Relaxed structures from a DFT study of hexafluorobutadiene adsorbed on α-cristobalite SiO2(101) with 4.9 single silanols per nm²

They can include metastable forms and reference structures, such as a clean host or a free molecule. Learned potentials proposed many of the starting structures, and made any amorphous part.

A slab (C4F6H16O64Si32), relaxed in r2SCAN+rVV10 with the first 40 atoms held:
122
Lattice="12.8567 0 0 -2.0524 12.6918 0 0 0 29" pbc="T T F"
H 7.08 2.814 5
H 3.353 5.987 5
H -0.375 9.16 5
H 8.755 12.333 5
H 1.73 0.184 5.474
H 10.859 3.357 5.474
H 7.132 6.53 5.474
H 3.405 9.703 5.474
O 5.86 1.102 6.332
O 2.133 4.275 6.332
O 11.262 7.448 6.332
O 7.535 10.621 6.332
Si 6.589 2.542 6.355
Si 2.862 5.715 6.355
Si -0.866 8.888 6.355
Si 8.264 12.061 6.355
Si 2.254 0.294 6.843
O 9.267 0.518 6.773
Si 11.383 3.467 6.843
O 5.539 3.691 6.773
Si 7.656 6.64 6.843
O 1.812 6.864 6.773
Si 3.929 9.813 6.843
O 10.941 10.037 6.773
O 0 2.816 6.898
O 9.129 5.989 6.898
O 5.402 9.162 6.898
O 1.675 12.335 6.898
Si 5.232 0.017 7.345
O 2.383 1.84 7.29
Si 1.505 3.19 7.345
O 11.512 5.013 7.29
Si 10.634 6.363 7.345
O 7.785 8.186 7.29
Si 6.907 9.536 7.345
O 4.058 11.358 7.29
O 7.806 2.577 7.414
O 4.078 5.75 7.414
O 0.351 8.923 7.414
O 9.48 12.096 7.414
Si 9.108 1.721 7.85
O 10.409 2.677 7.862
Si 5.378 4.892 7.853
O 6.679 5.848 7.863
Si 1.649 8.065 7.853
O 2.953 9.018 7.866
Si 10.776 11.238 7.851
O -0.773 12.187 7.866
O 5.254 0.619 8.842
O 1.55 3.829 8.823
O 10.668 7.012 8.819
O 6.912 10.171 8.828
O 10.539 10.674 9.346
O 8.934 1.155 9.351
O 5.19 4.32 9.353
O 1.438 7.504 9.356
O 0.145 2.108 10.217
O 9.195 5.343 10.203
Si 4.618 0.385 10.305
Si 0.886 3.548 10.259
Si 9.991 6.752 10.253
O 5.467 8.523 10.274
Si 6.26 9.939 10.283
O 1.763 11.667 10.321
O 3.602 1.602 10.622
O -0.17 4.727 10.583
O 8.978 7.955 10.598
O 5.257 11.152 10.636
Si 9.425 1.382 10.879
Si 5.672 4.528 10.887
Si 1.913 7.667 10.894
Si 11.047 10.838 10.874
O -0.342 10.186 11.021
O 10.895 0.765 11.118
O 7.147 3.921 11.122
O 3.393 7.066 11.099
O 9.548 2.951 11.249
O 5.778 6.094 11.268
O 2.01 9.217 11.349
O -1.662 12.392 11.296
O 5.777 0.408 11.429
Si 12.447 1.101 11.369
O 2.038 3.59 11.396
Si 8.69 4.312 11.355
O 11.153 6.737 11.38
Si 4.929 7.462 11.379
O 7.437 9.942 11.39
Si 1.175 10.602 11.386
Si -0.4 5.848 11.729
O 8.37 0.628 11.83
Si 3.365 2.733 11.758
O 4.63 3.736 11.838
O 0.883 6.833 11.829
Si 8.742 9.065 11.757
O 10.02 10.054 11.846
Si 5.081 12.283 11.794
O -0.187 1.827 12.816
O 8.906 5.022 12.809
O 1.321 11.324 12.839
O 5.063 8.118 12.864
O -0.739 5.106 13.14
H 0.713 1.789 13.169
O 3.019 2.024 13.182
H -0.478 4.18 13.226
H 9.8 4.963 13.173
H 5.961 8.223 13.207
O 8.397 8.328 13.164
H 8.694 7.418 13.274
O 5 11.623 13.264
H 3.457 1.186 13.372
H 4.547 10.782 13.361
H 1.179 10.764 13.608
F 3.063 5.545 13.807
F 0.888 8.804 14.372
C 2.017 5.513 14.593
F 3.367 9.693 14.811
F 1.635 4.289 14.856
C 1.833 7.948 14.856
C 1.414 6.596 15.082
C 3.045 8.448 15.087
F 4.034 7.784 15.615
F 0.313 6.424 15.841

A slab (C4F6H16O64Si32), relaxed in r2SCAN+rVV10 with the first 40 atoms held:
122
Lattice="12.8567 0 0 -2.0524 12.6918 0 0 0 29" pbc="T T F"
H 7.08 2.814 5
H 3.353 5.987 5
H -0.375 9.16 5
H 8.755 12.333 5
H 1.73 0.184 5.474
H 10.859 3.357 5.474
H 7.132 6.53 5.474
H 3.405 9.703 5.474
O 5.86 1.102 6.332
O 2.133 4.275 6.332
O 11.262 7.448 6.332
O 7.535 10.621 6.332
Si 6.589 2.542 6.355
Si 2.862 5.715 6.355
Si -0.866 8.888 6.355
Si 8.264 12.061 6.355
Si 2.254 0.294 6.843
O 9.267 0.518 6.773
Si 11.383 3.467 6.843
O 5.539 3.691 6.773
Si 7.656 6.64 6.843
O 1.812 6.864 6.773
Si 3.929 9.813 6.843
O 10.941 10.037 6.773
O 0 2.816 6.898
O 9.129 5.989 6.898
O 5.402 9.162 6.898
O 1.675 12.335 6.898
Si 5.232 0.017 7.345
O 2.383 1.84 7.29
Si 1.505 3.19 7.345
O 11.512 5.013 7.29
Si 10.634 6.363 7.345
O 7.785 8.186 7.29
Si 6.907 9.536 7.345
O 4.058 11.358 7.29
O 7.806 2.577 7.414
O 4.078 5.75 7.414
O 0.351 8.923 7.414
O 9.48 12.096 7.414
Si 9.106 1.72 7.855
O 10.408 2.675 7.864
Si 5.378 4.893 7.853
O 6.68 5.847 7.864
Si 1.651 8.065 7.853
O 2.953 9.02 7.863
Si 10.779 11.238 7.854
O -0.775 12.192 7.863
O 5.244 0.654 8.826
O 1.524 3.831 8.823
O 10.65 7.002 8.825
O 6.929 10.176 8.824
O 8.916 1.16 9.359
O 5.184 4.325 9.354
O 1.459 7.492 9.352
O 10.583 10.668 9.354
O 0.054 2.17 10.228
O 9.171 5.348 10.23
O 5.452 8.518 10.23
O 1.711 11.693 10.239
Si 4.56 0.412 10.263
Si 0.839 3.587 10.258
Si 9.969 6.76 10.263
Si 6.244 9.932 10.258
O 3.556 1.631 10.597
O -0.178 4.797 10.585
O 8.956 7.974 10.591
O 5.228 11.145 10.578
Si 9.376 1.369 10.9
Si 5.641 4.539 10.893
Si 1.914 7.704 10.894
Si 11.041 10.879 10.895
O 10.848 0.767 11.153
O 7.109 3.925 11.155
O 3.389 7.105 11.153
O -0.346 10.269 11.151
O 9.481 2.934 11.288
O 5.761 6.104 11.271
O 2.028 9.272 11.267
O -1.697 12.444 11.27
O 5.718 0.418 11.393
Si 12.397 1.141 11.382
O 1.995 3.608 11.391
Si 8.656 4.318 11.378
O 11.124 6.771 11.395
Si 4.936 7.487 11.379
O 7.395 9.951 11.394
Si 1.2 10.652 11.381
Si 3.319 2.751 11.746
Si -0.408 5.908 11.746
Si 8.719 9.089 11.746
Si 4.996 12.258 11.733
O 8.308 0.577 11.826
O 4.584 3.754 11.834
O 0.857 6.914 11.83
O 9.983 10.093 11.835
O -0.207 1.845 12.829
O 8.864 5.035 12.827
O 5.171 8.191 12.832
O 1.431 11.34 12.841
H 0.697 1.787 13.17
O 2.971 2.03 13.164
O -0.739 5.175 13.158
H 6.073 8.139 13.177
O 8.368 8.356 13.157
H 2.329 11.282 13.192
O 4.682 11.517 13.151
H 3.383 1.179 13.348
H -0.394 4.285 13.297
H 9.723 4.915 13.251
H 8.736 7.478 13.309
H 5.008 10.615 13.259
F 6.18 1.922 13.868
F 10.057 1.275 14.17
C 6.96 2.826 14.417
F 6.366 3.984 14.529
C 8.855 1.296 14.787
C 8.196 2.57 14.844
F 6.922 11.684 15.106
C 8.376 0.147 15.26
F 8.914 3.594 15.36
F 7.25 0.037 15.92

A slab (C4F6H16O64Si32), relaxed in r2SCAN+rVV10 with the first 40 atoms held:
122
Lattice="12.8567 0 0 -2.0524 12.6918 0 0 0 29" pbc="T T F"
H 7.08 2.814 5
H 3.353 5.987 5
H -0.375 9.16 5
H 8.755 12.333 5
H 1.73 0.184 5.474
H 10.859 3.357 5.474
H 7.132 6.53 5.474
H 3.405 9.703 5.474
O 5.86 1.102 6.332
O 2.133 4.275 6.332
O 11.262 7.448 6.332
O 7.535 10.621 6.332
Si 6.589 2.542 6.355
Si 2.862 5.715 6.355
Si -0.866 8.888 6.355
Si 8.264 12.061 6.355
Si 2.254 0.294 6.843
O 9.267 0.518 6.773
Si 11.383 3.467 6.843
O 5.539 3.691 6.773
Si 7.656 6.64 6.843
O 1.812 6.864 6.773
Si 3.929 9.813 6.843
O 10.941 10.037 6.773
O 0 2.816 6.898
O 9.129 5.989 6.898
O 5.402 9.162 6.898
O 1.675 12.335 6.898
Si 5.232 0.017 7.345
O 2.383 1.84 7.29
Si 1.505 3.19 7.345
O 11.512 5.013 7.29
Si 10.634 6.363 7.345
O 7.785 8.186 7.29
Si 6.907 9.536 7.345
O 4.058 11.358 7.29
O 7.806 2.577 7.414
O 4.078 5.75 7.414
O 0.351 8.923 7.414
O 9.48 12.096 7.414
Si 9.107 1.719 7.852
O 10.408 2.676 7.863
Si 5.378 4.892 7.855
O 6.68 5.847 7.863
Si 1.65 8.067 7.854
O 2.954 9.019 7.865
Si 10.774 11.238 7.85
O -0.773 12.186 7.866
O 5.26 0.625 8.839
O 1.548 3.827 8.823
O 10.665 6.999 8.826
O 6.922 10.177 8.823
O 10.524 10.673 9.341
O 8.928 1.152 9.352
O 5.186 4.327 9.357
O 1.451 7.516 9.363
O 0.127 2.106 10.21
O 9.194 5.328 10.218
O 5.474 8.507 10.235
Si 4.62 0.381 10.299
Si 0.878 3.54 10.255
Si 9.99 6.737 10.263
Si 6.261 9.927 10.269
O 1.764 11.665 10.293
O 3.605 1.599 10.62
O -0.174 4.722 10.58
O 8.979 7.942 10.61
O 5.246 11.128 10.623
Si 9.407 1.364 10.886
Si 5.659 4.53 10.895
Si 1.912 7.684 10.906
Si 11.042 10.839 10.864
O -0.342 10.201 10.986
O 10.883 0.758 11.124
O 7.132 3.922 11.135
O 3.394 7.093 11.134
O 9.522 2.931 11.267
O 5.768 6.095 11.282
O -1.671 12.393 11.289
O 5.777 0.398 11.425
Si 12.435 1.099 11.365
O 2.027 3.576 11.393
Si 8.678 4.301 11.369
O 11.151 6.721 11.394
Si 4.941 7.478 11.373
O 1.993 9.23 11.375
O 7.431 9.931 11.384
Si 1.166 10.621 11.377
Si -0.392 5.84 11.727
O 8.359 0.59 11.831
Si 3.356 2.724 11.758
O 4.611 3.742 11.843
O 0.882 6.834 11.824
Si 8.741 9.064 11.756
O 10.019 10.052 11.84
Si 5.065 12.248 11.79
O -0.187 1.823 12.811
O 8.897 5.007 12.824
O 5.119 8.181 12.833
O 1.3 11.383 12.809
O -0.716 5.097 13.144
H 0.715 1.768 13.157
O 3.01 2.005 13.177
H -0.416 4.183 13.236
H 9.792 4.945 13.184
H 6.018 8.206 13.188
O 8.383 8.343 13.17
O 4.936 11.552 13.241
H 3.409 1.142 13.336
H 8.732 7.457 13.316
H 4.752 10.608 13.271
H 1.31 10.843 13.605
F -0.413 8.992 13.659
C 0.084 8.097 14.547
F 2.036 5.922 14.574
C 2.356 7.16 14.845
F 10.821 7.158 14.769
C 1.491 8.175 14.797
F 1.973 9.428 15.032
C -0.769 7.232 15.095
F 3.6 7.284 15.216
F -0.436 6.346 15.996

A slab (C4F6H16O64Si32), relaxed in r2SCAN+rVV10 with the first 40 atoms held:
122
Lattice="12.8567 0 0 -2.0524 12.6918 0 0 0 29" pbc="T T F"
H 7.08 2.814 5
H 3.353 5.987 5
H -0.375 9.16 5
H 8.755 12.333 5
H 1.73 0.184 5.474
H 10.859 3.357 5.474
H 7.132 6.53 5.474
H 3.405 9.703 5.474
O 5.86 1.102 6.332
O 2.133 4.275 6.332
O 11.262 7.448 6.332
O 7.535 10.621 6.332
Si 6.589 2.542 6.355
Si 2.862 5.715 6.355
Si -0.866 8.888 6.355
Si 8.264 12.061 6.355
Si 2.254 0.294 6.843
O 9.267 0.518 6.773
Si 11.383 3.467 6.843
O 5.539 3.691 6.773
Si 7.656 6.64 6.843
O 1.812 6.864 6.773
Si 3.929 9.813 6.843
O 10.941 10.037 6.773
O 0 2.816 6.898
O 9.129 5.989 6.898
O 5.402 9.162 6.898
O 1.675 12.335 6.898
Si 5.232 0.017 7.345
O 2.383 1.84 7.29
Si 1.505 3.19 7.345
O 11.512 5.013 7.29
Si 10.634 6.363 7.345
O 7.785 8.186 7.29
Si 6.907 9.536 7.345
O 4.058 11.358 7.29
O 7.806 2.577 7.414
O 4.078 5.75 7.414
O 0.351 8.923 7.414
O 9.48 12.096 7.414
Si 9.105 1.718 7.854
O 10.407 2.674 7.864
Si 5.377 4.892 7.854
O 6.68 5.847 7.863
Si 1.651 8.066 7.854
O 2.953 9.021 7.863
Si 10.78 11.239 7.853
O -0.774 12.193 7.864
O 5.249 0.656 8.825
O 1.527 3.829 8.824
O 10.646 7 8.826
O 6.926 10.178 8.823
O 8.914 1.146 9.353
O 5.181 4.322 9.354
O 1.461 7.507 9.359
O 10.586 10.672 9.354
O 0.049 2.171 10.231
O 9.166 5.347 10.239
O 5.458 8.514 10.229
O 1.718 11.692 10.225
Si 4.567 0.413 10.261
Si 0.842 3.585 10.258
Si 9.963 6.758 10.262
Si 6.242 9.933 10.259
O 3.553 1.626 10.59
O -0.174 4.798 10.578
O 8.958 7.976 10.597
O 5.224 11.142 10.586
Si 9.368 1.358 10.894
Si 5.638 4.532 10.895
Si 1.921 7.715 10.9
Si 11.043 10.885 10.894
O 10.842 0.759 11.154
O 7.109 3.923 11.151
O 3.393 7.114 11.153
O -0.345 10.273 11.155
O 9.482 2.926 11.268
O 5.756 6.097 11.271
O 2.026 9.28 11.292
O -1.695 12.45 11.274
O 5.721 0.424 11.394
Si 12.389 1.141 11.38
O 1.993 3.603 11.395
Si 8.654 4.306 11.382
O 11.121 6.764 11.392
Si 4.943 7.486 11.382
O 7.398 9.955 11.391
Si 1.203 10.665 11.377
Si 3.317 2.74 11.746
Si -0.406 5.911 11.732
Si 8.721 9.096 11.746
Si 4.993 12.254 11.746
O 8.311 0.568 11.829
O 4.581 3.744 11.834
O 0.854 6.921 11.826
O 9.987 10.099 11.834
O -0.233 1.847 12.833
O 8.885 4.995 12.841
O 5.195 8.191 12.829
O 1.413 11.389 12.821
H 0.669 1.794 13.179
O 2.967 2.006 13.156
H 9.784 4.937 13.193
O -0.722 5.17 13.151
H 6.099 8.133 13.17
O 8.374 8.376 13.164
H 2.27 11.264 13.249
O 4.662 11.521 13.159
H 3.33 1.125 13.302
H -0.397 4.268 13.258
H 8.778 7.52 13.344
H 5.007 10.632 13.298
F -1.253 8.268 13.87
F 2.618 7.572 14.169
C -0.46 9.169 14.403
F -1.04 10.334 14.507
C 1.416 7.619 14.784
C 0.777 8.903 14.826
F 1.498 5.318 15.135
C 0.918 6.484 15.272
F 1.51 9.923 15.326
F -0.212 6.401 15.93

A slab (C4F6H16O64Si32), relaxed in r2SCAN+rVV10 with the first 40 atoms held:
122
Lattice="12.8567 0 0 -2.0524 12.6918 0 0 0 29" pbc="T T F"
H 7.08 2.814 5
H 3.353 5.987 5
H -0.375 9.16 5
H 8.755 12.333 5
H 1.73 0.184 5.474
H 10.859 3.357 5.474
H 7.132 6.53 5.474
H 3.405 9.703 5.474
O 5.86 1.102 6.332
O 2.133 4.275 6.332
O 11.262 7.448 6.332
O 7.535 10.621 6.332
Si 6.589 2.542 6.355
Si 2.862 5.715 6.355
Si -0.866 8.888 6.355
Si 8.264 12.061 6.355
Si 2.254 0.294 6.843
O 9.267 0.518 6.773
Si 11.383 3.467 6.843
O 5.539 3.691 6.773
Si 7.656 6.64 6.843
O 1.812 6.864 6.773
Si 3.929 9.813 6.843
O 10.941 10.037 6.773
O 0 2.816 6.898
O 9.129 5.989 6.898
O 5.402 9.162 6.898
O 1.675 12.335 6.898
Si 5.232 0.017 7.345
O 2.383 1.84 7.29
Si 1.505 3.19 7.345
O 11.512 5.013 7.29
Si 10.634 6.363 7.345
O 7.785 8.186 7.29
Si 6.907 9.536 7.345
O 4.058 11.358 7.29
O 7.806 2.577 7.414
O 4.078 5.75 7.414
O 0.351 8.923 7.414
O 9.48 12.096 7.414
Si 9.101 1.719 7.846
Si 1.653 8.066 7.848
Si 10.781 11.234 7.847
O 10.412 2.666 7.868
Si 5.382 4.893 7.851
O 6.681 5.85 7.863
O 2.952 9.025 7.86
O -0.781 12.201 7.864
O 5.256 0.685 8.815
O 10.683 7.036 8.806
O 6.961 10.205 8.81
O 1.423 3.732 8.873
O 8.852 1.149 9.333
O 1.505 7.473 9.341
O 10.625 10.602 9.326
O 5.218 4.323 9.354
O 5.561 8.524 10.219
O 1.739 11.768 10.249
Si 4.624 0.461 10.278
O 9.404 5.319 10.277
Si 10.078 6.789 10.274
Si 6.321 9.95 10.262
Si 0.937 3.67 10.413
O 8.995 7.942 10.609
O 5.286 11.136 10.61
O 3.647 1.687 10.666
O -0.044 4.904 10.747
Si 9.426 1.313 10.834
O 0.169 2.282 10.771
Si 2.053 7.752 10.842
Si -1.713 10.811 10.844
O 10.905 0.658 10.873
Si 5.807 4.55 10.85
O 7.284 3.937 11.012
O 3.509 7.101 11.081
O 2.211 9.334 11.118
O -0.237 10.219 11.101
O 9.62 2.862 11.248
O 5.912 6.116 11.216
O -1.599 12.396 11.153
O 2.249 3.812 11.347
Si 5.053 7.475 11.349
Si 1.303 10.649 11.342
O 5.809 0.447 11.379
Si 8.822 4.263 11.365
O 11.259 6.932 11.363
O 7.495 9.977 11.376
Si 12.373 0.979 11.455
Si 8.794 9.086 11.742
O 8.411 0.542 11.829
Si 3.49 2.871 11.758
Si -0.285 6.104 11.822
O 10.095 10.053 11.818
Si 5.065 12.266 11.75
O 4.823 3.766 11.865
O 1.003 7.076 11.858
O 8.971 4.908 12.848
O 5.26 8.14 12.82
O 1.521 11.247 12.836
O 3.098 2.255 13.222
H 6.157 8.089 13.178
O 8.428 8.396 13.169
H 2.425 11.217 13.177
O 4.691 11.569 13.172
H 9.829 4.812 13.28
O -0.641 5.571 13.301
C 12.149 0.958 13.397
H 8.884 7.583 13.408
H 5.146 10.754 13.409
H 3.43 1.383 13.454
F 10.823 0.584 13.614
H -0.093 4.862 13.664
H 1.403 2.565 13.76
O 0.544 3.049 13.785
F 11.232 3.055 13.858
C -1.9 12.604 14.024
F 1.458 0.261 14.057
C 12.327 2.302 14.136
C 10.624 11.418 14.52
F 9.413 10.929 14.577
F -1.344 10.588 15.016
F 12.303 2.09 15.48

The free adsorbate (C4F6), relaxed in r2SCAN+rVV10:
10
C4F6
F 1.24 2.561 -0.09
C 0.875 1.334 0.18
F 1.869 0.614 0.644
C -0.356 0.863 -0.021
F -1.299 1.723 -0.456
C -0.77 -0.499 0.175
F -1.896 -0.69 0.89
C -0.129 -1.575 -0.282
F -0.485 -2.806 -0.013
F 0.95 -1.525 -1.027
